Relaxed surfaces of Na2MgPb (P63/mmc)

Miller indices refer to the conventional cell with roughly a = 5.1 Å, c = 10.1 Å. A slab's termination, or an adsorbate's site, needn't be the most stable one. Unless it was free, the lattice is the bulk crystal's, which may come from another functional.

A (0001) slab (4 Mg, 8 Na and 4 Pb atoms), relaxed in r2SCAN:
16
Lattice="5.0948 0 0 -2.5474 4.4123 0 0 0 33.4573" pbc="T T F"
Na 0 2.942 7.483
Pb 2.547 1.471 9.076
Mg 0 0 9.179
Na 0 2.942 10.866
Na 2.547 1.471 12.466
Mg 0 0 14.195
Pb 0 2.942 14.199
Na 2.547 1.471 15.916
Na 0 2.942 17.542
Mg 0 0 19.263
Pb 2.547 1.471 19.259
Na 0 2.942 20.991
Na 2.547 1.471 22.592
Mg 0 0 24.279
Pb 0 2.942 24.381
Na 2.547 1.471 25.974
